Relaxed point defects in Cu2SiTe2Se (Cmc21)

Each is one defect in a periodic cell, named by the atoms that it adds and removes. Nearby atoms may have rearranged, and its site needn't be the most stable one. Unless it was free, the lattice is the bulk crystal's, which may come from another functional.

One interstitial B atom (BCu16Se8Si8Te16, charge +3), relaxed in r2SCAN:
49
Lattice="0 -7.0228 6.6955 0 -7.0228 -6.6955 12.3274 0 0" pbc="T T T"
B 2.732 -7.818 -5.478
Se 6.196 -5.881 -4.275
Se 12.266 -9.451 -4.203
Te 8.165 -9.33 -4.161
Te 10.259 -5.833 -4.173
Te 4.187 -9.359 -4.066
Te 2.181 -5.694 -4.053
Cu 1.949 -8.216 -3.592
Si 12.235 -4.595 -3.388
Cu 10.363 -8.251 -3.334
Si 6.254 -7.995 -3.314
Cu 8.091 -4.721 -3.323
Cu 4.428 -4.635 -3.25
Te 2.04 -8.207 -0.942
Se 6.161 -8.072 -0.874
Se 12.287 -4.68 -0.929
Te 1.853 -1.334 -0.891
Se 6.126 -1.067 -0.913
Se 0.142 -11.696 -0.837
Te 4.175 -11.727 -0.82
Te 8.275 -11.713 -0.811
Te 10.298 -8.263 -0.798
Te 8.238 -4.708 -0.791
Te 10.221 -1.2 -0.806
Te 4.161 -4.587 -0.737
Si 6.246 -12.923 -0.066
Si 0.023 -9.457 -0.076
Cu 4.214 -9.257 -0.067
Cu 1.965 -5.759 -0.098
Cu 10.479 -12.806 -0.003
Cu 8.078 -9.272 -0.004
Si 6.187 -5.873 -0.003
Cu 10.399 -5.824 0.041
Si 12.11 -2.556 0.042
Cu 8.016 -2.264 -0.005
Cu 2.161 -13.058 0.143
Cu 4.101 -2.043 0.139
Se 0.001 -9.438 2.42
Se 6.201 -5.9 2.449
Te 4.165 -9.312 2.488
Te 8.209 -9.317 2.531
Te 2.033 -5.784 2.459
Te 10.305 -5.826 2.593
Cu 1.968 -8.236 3.095
Cu 10.415 -8.274 3.348
Si 6.189 -8.093 3.309
Cu 4.229 -4.927 3.375
Cu 8.12 -4.74 3.356
Si 0.018 -4.646 3.393

One interstitial B atom (BCu16Se8Si8Te16, charge +1), loosely relaxed in r2SCAN:
49
Lattice="0 -7.0228 6.6955 0 -7.0228 -6.6955 12.3274 0 0" pbc="T T T"
B 1.255 -7.323 -5.505
Se 6.191 -5.97 -4.271
Te 4.119 -9.358 -4.172
Te 8.18 -9.369 -4.162
Te 10.238 -5.893 -4.178
Te 2.064 -5.706 -4.135
Se 12.224 -9.535 -4.004
Cu 1.851 -8.194 -3.56
Si 6.161 -8.148 -3.371
Cu 10.316 -8.283 -3.254
Cu 8.08 -4.778 -3.341
Cu 4.429 -4.704 -3.306
Si 12.162 -4.639 -3.248
Se 12.31 -4.486 -0.976
Se 12.298 -11.712 -0.879
Te 2.013 -8.251 -0.909
Se 6.139 -8.143 -0.899
Te 10.264 -1.16 -0.851
Se 6.231 -1.105 -0.925
Te 4.132 -11.725 -0.834
Te 8.147 -11.681 -0.828
Te 4.105 -4.788 -0.803
Te 8.23 -4.761 -0.806
Te 2.224 -1.292 -0.808
Te 10.279 -8.225 -0.731
Si 12.308 -9.479 -0.058
Cu 1.797 -5.802 -0.113
Si 6.167 -12.963 -0.048
Cu 2.019 -12.886 -0.037
Cu 10.293 -12.794 -0.029
Cu 4.193 -9.278 -0.017
Cu 8.064 -9.264 0.018
Si 6.182 -5.958 -0.041
Cu 10.521 -5.762 -0.02
Cu 4.431 -2.385 -0.003
Cu 8.12 -2.309 -0.002
Si 12.322 -1.624 0.469
Se 0.003 -9.506 2.421
Se 6.138 -5.953 2.441
Te 8.203 -9.362 2.545
Te 4.117 -9.344 2.531
Te 10.237 -5.866 2.522
Te 2.005 -5.817 2.454
Cu 1.924 -8.229 3.243
Cu 10.439 -8.304 3.309
Si 6.18 -8.138 3.309
Cu 4.198 -4.783 3.319
Cu 8.053 -4.779 3.337
Si 12.275 -4.747 3.378

One interstitial B atom (BCu16Se8Si8Te16, charge -1), loosely relaxed in r2SCAN:
49
Lattice="0 -7.0228 6.6955 0 -7.0228 -6.6955 12.3274 0 0" pbc="T T T"
Si 6.184 -8.047 -4.558
Se 12.323 -9.413 -4.204
Te 2.011 -5.789 -4.131
Te 10.27 -5.79 -4.116
Se 6.105 -5.71 -4.072
Te 8.249 -9.36 -4.04
Te 4.095 -9.33 -4.026
Cu 1.89 -8.214 -3.303
Cu 10.436 -8.209 -3.294
Cu 8.123 -4.685 -3.274
Si 12.307 -4.576 -3.348
Cu 4.122 -4.674 -3.193
Se 6.397 -1.86 -1.202
Se 12.266 -11.625 -0.854
Se 6.102 -8.078 -0.883
Se 12.295 -4.565 -0.87
Te 4.01 -11.604 -0.766
Te 1.983 -8.174 -0.77
Te 10.257 -8.249 -0.76
Te 8.23 -4.907 -0.753
Te 2.085 -1.178 -0.765
Te 10.343 -1.168 -0.793
Te 8.067 -11.766 -0.746
Te 4.078 -4.726 -0.662
Cu 1.883 -12.771 0.016
Cu 10.303 -12.767 0.035
Si 12.3 -9.425 -0.005
Cu 7.983 -9.284 -0.033
Cu 4.216 -9.186 0.022
Si 6.126 -6.044 0.046
Si 0.042 -2.38 0.009
Cu 10.467 -5.834 0.069
Cu 1.848 -5.743 0.066
Cu 8.447 -2.556 0.137
Cu 4.354 -2.238 0.098
Si 5.966 -12.76 0.235
B 5.888 -0.669 0.226
Se 12.325 -9.409 2.48
Te 4.055 -9.326 2.543
Te 8.237 -9.335 2.49
Se 6.121 -5.944 2.515
Te 2.003 -5.783 2.599
Te 10.253 -5.787 2.603
Si 6.154 -8.187 3.244
Cu 1.897 -8.216 3.404
Cu 10.399 -8.241 3.36
Cu 4.228 -4.77 3.418
Cu 8.018 -4.793 3.426
Si 12.292 -4.579 3.378

One interstitial B atom (BCu16Se8Si8Te16, atomic moments summing to 0.6 μB), loosely relaxed in r2SCAN:
49
Lattice="0 -7.0228 6.6955 0 -7.0228 -6.6955 12.3274 0 0" pbc="T T T"
B 1.286 -7.326 -5.47
Se 6.199 -5.976 -4.274
Te 4.145 -9.367 -4.175
Te 8.205 -9.364 -4.16
Te 10.269 -5.874 -4.176
Te 2.051 -5.69 -4.099
Se 12.249 -9.567 -4.018
Cu 1.901 -8.203 -3.577
Si 6.172 -8.155 -3.38
Cu 10.362 -8.287 -3.273
Cu 8.096 -4.802 -3.326
Cu 4.434 -4.709 -3.323
Si 12.181 -4.582 -3.229
Se 12.298 -4.483 -0.95
Se 12.316 -11.736 -0.899
Te 1.988 -8.251 -0.934
Se 6.129 -8.141 -0.904
Se 6.203 -1.108 -0.936
Te 4.133 -11.722 -0.843
Te 8.145 -11.674 -0.829
Te 10.272 -8.235 -0.753
Te 4.104 -4.786 -0.814
Te 8.231 -4.757 -0.794
Te 2.202 -1.292 -0.844
Te 10.242 -1.165 -0.815
Si 6.164 -12.964 -0.062
Si 12.309 -9.491 -0.052
Si 6.174 -5.951 -0.054
Cu 1.788 -5.812 -0.117
Cu 2.04 -12.9 -0.005
Cu 10.302 -12.78 -0.032
Cu 4.163 -9.265 -0.043
Cu 8.056 -9.252 0.021
Cu 10.521 -5.783 -0.022
Cu 4.388 -2.378 -0.011
Cu 8.088 -2.304 -0.001
Si 0.011 -1.583 0.484
Se 6.142 -5.954 2.427
Te 2 -5.827 2.44
Se 12.316 -9.452 2.484
Te 8.199 -9.384 2.548
Te 4.112 -9.342 2.513
Te 10.231 -5.881 2.519
Cu 10.404 -8.292 3.345
Cu 1.917 -8.221 3.277
Si 6.175 -8.149 3.29
Cu 4.197 -4.796 3.306
Cu 8.057 -4.779 3.335
Si 12.266 -4.763 3.377

One interstitial B atom (BCu16Se8Si8Te16, charge +2, atomic moments summing to 0.7 μB), relaxed in r2SCAN:
49
Lattice="0 -7.0228 6.6955 0 -7.0228 -6.6955 12.3274 0 0" pbc="T T T"
B 2.93 -7.739 -5.506
Se 6.171 -5.883 -4.271
Se 12.313 -9.435 -4.207
Te 8.195 -9.321 -4.163
Te 10.264 -5.829 -4.168
Te 4.215 -9.421 -4.055
Te 2.097 -5.688 -4.078
Cu 2.034 -8.19 -3.619
Cu 10.4 -8.249 -3.331
Si 6.249 -8.019 -3.337
Cu 4.346 -4.671 -3.283
Cu 8.091 -4.739 -3.339
Si 12.224 -4.564 -3.349
Te 2.02 -8.194 -0.951
Se 0.129 -11.685 -0.86
Se 6.156 -8.085 -0.888
Se 12.258 -4.663 -0.873
Te 1.877 -1.349 -0.879
Se 6.129 -1.078 -0.917
Te 4.173 -11.716 -0.816
Te 8.258 -11.723 -0.806
Te 10.29 -8.257 -0.795
Te 8.219 -4.712 -0.803
Te 4.135 -4.631 -0.757
Te 10.233 -1.189 -0.796
Si 6.224 -12.933 -0.056
Si 0.016 -9.455 -0.071
Cu 4.189 -9.239 -0.066
Cu 1.931 -5.77 -0.06
Cu 10.479 -12.793 -0.002
Cu 8.072 -9.278 -0.007
Si 6.173 -5.887 -0.023
Cu 10.374 -5.832 0.046
Cu 8.032 -2.262 -0.007
Cu 2.201 -13.055 0.129
Si 12.134 -2.53 0.05
Cu 4.138 -2.106 0.133
Se 12.324 -9.41 2.421
Se 6.197 -5.914 2.439
Te 4.151 -9.317 2.49
Te 8.216 -9.327 2.53
Te 2.02 -5.789 2.485
Te 10.285 -5.81 2.586
Cu 1.964 -8.23 3.156
Si 6.187 -8.108 3.299
Cu 10.404 -8.253 3.355
Cu 4.232 -4.934 3.376
Cu 8.093 -4.73 3.363
Si 12.325 -4.625 3.381
